Relaxed structures: I-4 Ti3Ge(110) on F-43m GaSb(110)

3 cells of Ti3Ge(110) on 4 of GaSb(110), with [1-11] along [1-1-2]; the film is strained by −2.0% and −2.7% in the plane and +1.5% along its normal. The learned potential PET-MAD placed the film on the substrate, for up to three pairs of terminations. DFT then relaxed up to 6 Å on each side of the interface, with the rest of the substrate held and the rest of the film rigid, and the same atoms of each slab alone.

The interface (44 Ga, 24 Ge, 44 Sb and 72 Ti atoms), relaxed in r2SCAN+rVV10:
184
Lattice="4.3202 6.1097 0 -12.9606 6.1097 0 0 0 50.4" pbc="T T F"
Sb -2.166 1.736 6.878
Sb -10.806 7.846 6.878
Sb -6.486 7.846 6.878
Sb -2.165 7.846 6.878
Ga -0.007 0.458 7.658
Ga -8.648 6.568 7.658
Ga -4.328 6.568 7.658
Ga -0.007 6.568 7.658
Ga -2.155 3.026 9.216
Ga -10.796 9.136 9.216
Ga -6.476 9.136 9.216
Ga -2.155 9.136 9.216
Sb -8.637 4.568 9.344
Sb -4.317 4.568 9.344
Sb 0.003 4.568 9.344
Sb -8.637 10.677 9.344
Ga 0.003 0.015 11.487
Sb -2.157 1.552 11.451
Ga -8.637 6.124 11.487
Ga -4.317 6.124 11.487
Ga 0.003 6.124 11.487
Sb -10.797 7.662 11.451
Sb -6.477 7.662 11.451
Sb -2.157 7.662 11.451
Ga -6.48 3.055 13.632
Ga -2.16 3.055 13.632
Ga 2.16 3.055 13.632
Sb -8.64 4.582 13.632
Sb -4.32 4.582 13.632
Sb 0 4.582 13.632
Ga -6.48 9.165 13.632
Sb -8.64 10.692 13.632
Ga 0 0 15.792
Sb -2.16 1.527 15.792
Ga -8.64 6.11 15.792
Ga -4.32 6.11 15.792
Ga 0 6.11 15.792
Sb -10.8 7.637 15.792
Sb -6.48 7.637 15.792
Sb -2.16 7.637 15.792
Ga -6.48 3.055 17.953
Ga -2.16 3.055 17.953
Ga 2.16 3.055 17.953
Sb -8.64 4.582 17.953
Sb -4.32 4.582 17.953
Sb 0 4.582 17.953
Ga -6.48 9.165 17.953
Sb -8.64 10.692 17.953
Ga 0 0 20.113
Sb -2.16 1.527 20.113
Ga -8.64 6.11 20.113
Ga -4.32 6.11 20.113
Ga 0 6.11 20.113
Sb -10.8 7.637 20.113
Sb -6.48 7.637 20.113
Sb -2.16 7.637 20.113
Ga -6.48 3.055 22.273
Ga -2.16 3.055 22.273
Ga 2.16 3.055 22.273
Sb -8.64 4.582 22.273
Sb -4.32 4.582 22.273
Sb 0 4.582 22.273
Ga -6.48 9.165 22.273
Sb -8.64 10.692 22.273
Sb -10.832 7.565 24.329
Ga -0.068 0.035 24.357
Sb -2.192 1.565 24.426
Ga -4.3 6.1 24.42
Sb -6.466 7.599 24.368
Ga -8.631 6.064 24.52
Sb -2.148 7.639 24.499
Ga 0.006 6.056 24.564
Ga 1.966 3.073 26.358
Ga -6.473 9.267 26.372
Sb -8.755 10.578 26.36
Ga -2.063 3.153 26.532
Sb -4.294 4.577 26.568
Ga -2.14 9.132 26.727
Sb -8.624 4.615 26.834
Sb -0.001 4.757 26.966
Sb -11.061 7.3 28.269
Sb -2.275 1.46 28.517
Sb -6.589 7.724 28.477
Ga -4.383 6.212 28.636
Ga 3.831 5.589 28.663
Sb -1.821 7.646 29.073
Ga -8.667 5.895 29.32
Ga 1.706 3.7 29.492
Ti 0.169 5.893 29.882
Ti -0.02 1.356 30.524
Ti -7.322 3.787 30.511
Ti -5.879 9.501 30.609
Ti -2.932 5.511 30.687
Ti -6.137 6.38 30.832
Ti -10.156 7.848 30.795
Ge -1.001 3.82 30.946
Ti -3.129 2.41 30.955
Ti -9.072 10.461 31.048
Ge -11.274 5.676 31.288
Ge -4.145 7.821 31.395
Ge -4.968 4.171 31.471
Ge 2.175 6.24 31.606
Ge -7.841 8.252 31.649
Ti -8.722 5.68 32.023
Ti -1.559 7.817 32.028
Ti 1.335 3.737 32.125
Ti -1.13 2.178 33.114
Ti -1.485 5.192 33.246
Ti -4.017 6.109 33.218
Ti -6.901 10.198 33.283
Ti -11.589 7.29 33.351
Ti -4.316 9.387 33.431
Ti -3.74 3.317 33.622
Ti -6.454 4.678 33.59
Ti 3.503 5.401 33.641
Ti -6.458 7.451 33.607
Ti 0.722 6.745 33.668
Ti -9.371 8.77 33.674
Ti 1.117 3.573 34.823
Ti -8.944 5.605 34.824
Ti -1.711 7.622 34.777
Ge -1.516 3.571 35.263
Ge -11.584 5.613 35.303
Ge -4.352 7.636 35.302
Ti -0.352 1.292 35.849
Ge -5.208 3.725 35.823
Ti -3.233 5.365 35.849
Ge 1.992 5.761 35.823
Ge -8.088 7.798 35.823
Ti -6.113 9.438 35.849
Ti -3.345 2.013 36.261
Ti -6.226 6.086 36.261
Ti -9.106 10.159 36.261
Ti -7.671 3.695 36.387
Ti -0.47 5.732 36.387
Ti -10.551 7.769 36.387
Ti 1.347 3.965 37.779
Ti -8.733 6.001 37.779
Ti -1.533 8.038 37.779
Ti -1.394 3.402 37.9
Ti -11.475 5.438 37.9
Ti -4.274 7.475 37.9
Ge 0.501 1.64 38.342
Ti -4.601 4.43 38.316
Ge -2.379 5.713 38.342
Ti 2.599 6.466 38.316
Ti -7.481 8.503 38.316
Ge -5.259 9.786 38.342
Ge -3.5 2.178 38.888
Ge -6.381 6.251 38.888
Ge -9.261 10.324 38.888
Ti -7.223 3.74 39.357
Ti -0.022 5.776 39.357
Ti -10.103 7.813 39.357
Ti -2.545 4.183 40.465
Ti -12.625 6.22 40.465
Ti -5.425 8.256 40.465
Ti -0.02 3.128 40.573
Ti -10.101 5.164 40.573
Ti -2.9 7.201 40.573
Ti -2.306 1.308 41.002
Ti -5.035 2.64 40.959
Ti 2.165 4.676 40.959
Ti -5.186 5.381 41.002
Ti -7.915 6.713 40.959
Ti -8.066 9.454 41.002
Ti -7.47 3.535 42.069
Ti -0.269 5.572 42.069
Ti -10.35 7.609 42.069
Ge -0.041 1.459 42.678
Ge -2.921 5.532 42.678
Ge -5.801 9.605 42.678
Ti -1.793 3.261 42.898
Ti -4.673 7.335 42.898
Ti -7.553 11.408 42.898
Ge -6.668 5.78 43.335
Ge 0.532 7.817 43.335
Ge -9.548 9.853 43.335
Ti -4.86 4.036 43.388
Ti 2.341 6.072 43.388
Ti -7.74 8.109 43.388
Ti 0.932 3.609 43.535
Ti -9.149 5.645 43.535
Ti -1.949 7.682 43.535

The strained slab of I-4 Ti3Ge(110) alone (24 Ge and 72 Ti atoms), relaxed in r2SCAN+rVV10:
96
Lattice="4.3202 6.1097 0 -12.9606 6.1097 0 0 0 25.92" pbc="T T F"
Ti -7.252 3.967 6.537
Ti -0.052 6.004 6.537
Ti -10.133 8.04 6.537
Ti 0.107 1.329 6.715
Ge -0.9 3.655 6.718
Ti -2.773 5.402 6.715
Ge -10.98 5.691 6.718
Ge -3.78 7.728 6.718
Ti -5.653 9.475 6.715
Ti -3.051 2.285 7.106
Ti -5.931 6.358 7.106
Ti -8.812 10.432 7.106
Ge -4.859 4.085 7.309
Ge 2.342 6.122 7.309
Ge -7.739 8.159 7.309
Ti 1.444 3.678 7.984
Ti -8.637 5.714 7.984
Ti -1.436 7.751 7.984
Ti -1.085 2.13 9.053
Ti -1.408 5.16 9.08
Ti -3.965 6.203 9.053
Ti -11.489 7.197 9.08
Ti -4.288 9.233 9.08
Ti -6.845 10.276 9.053
Ti -6.431 4.647 9.451
Ti 0.769 6.684 9.451
Ti -9.311 8.72 9.451
Ti -3.712 3.32 9.56
Ti 3.488 5.356 9.56
Ti -6.592 7.393 9.56
Ti 1.149 3.54 10.667
Ti -8.932 5.577 10.666
Ti -1.731 7.613 10.666
Ge -1.503 3.568 11.149
Ge -11.583 5.605 11.149
Ge -4.383 7.641 11.149
Ti -0.365 1.276 11.725
Ge -5.22 3.709 11.699
Ti -3.245 5.349 11.725
Ge 1.98 5.746 11.699
Ge -8.1 7.782 11.699
Ti -6.125 9.422 11.725
Ti -3.358 1.997 12.137
Ti -6.238 6.07 12.137
Ti -9.118 10.143 12.137
Ti -7.683 3.68 12.264
Ti -0.483 5.716 12.264
Ti -10.563 7.753 12.264
Ti 1.335 3.949 13.656
Ti -8.746 5.986 13.656
Ti -1.545 8.022 13.656
Ti -1.407 3.386 13.777
Ti -11.487 5.423 13.777
Ti -4.287 7.459 13.777
Ge 0.489 1.624 14.218
Ti -4.613 4.414 14.193
Ge -2.391 5.697 14.218
Ti 2.587 6.451 14.193
Ti -7.493 8.487 14.193
Ge -5.271 9.77 14.218
Ge -3.513 2.162 14.764
Ge -6.393 6.236 14.764
Ge -9.273 10.309 14.764
Ti -7.235 3.724 15.234
Ti -0.035 5.761 15.234
Ti -10.115 7.797 15.234
Ti -2.557 4.167 16.341
Ti -12.638 6.204 16.341
Ti -5.437 8.241 16.341
Ti -0.033 3.112 16.449
Ti -10.113 5.149 16.449
Ti -2.913 7.185 16.449
Ti -5.047 2.624 16.835
Ti 2.153 4.661 16.835
Ti -7.927 6.697 16.835
Ti -2.318 1.292 16.879
Ti -5.199 5.365 16.879
Ti -8.079 9.438 16.879
Ti -0.282 5.556 17.945
Ti -10.362 7.593 17.945
Ti -3.162 9.629 17.945
Ge -0.053 1.443 18.554
Ge -2.933 5.516 18.554
Ge -5.813 9.59 18.554
Ti -1.805 3.246 18.774
Ti -4.685 7.319 18.774
Ti -7.566 11.392 18.774
Ge -6.681 5.764 19.211
Ge 0.52 7.801 19.211
Ge -9.561 9.837 19.211
Ti -4.872 4.02 19.265
Ti 2.328 6.057 19.265
Ti -7.752 8.093 19.265
Ti 0.919 3.593 19.412
Ti -9.161 5.629 19.412
Ti -1.961 7.666 19.412
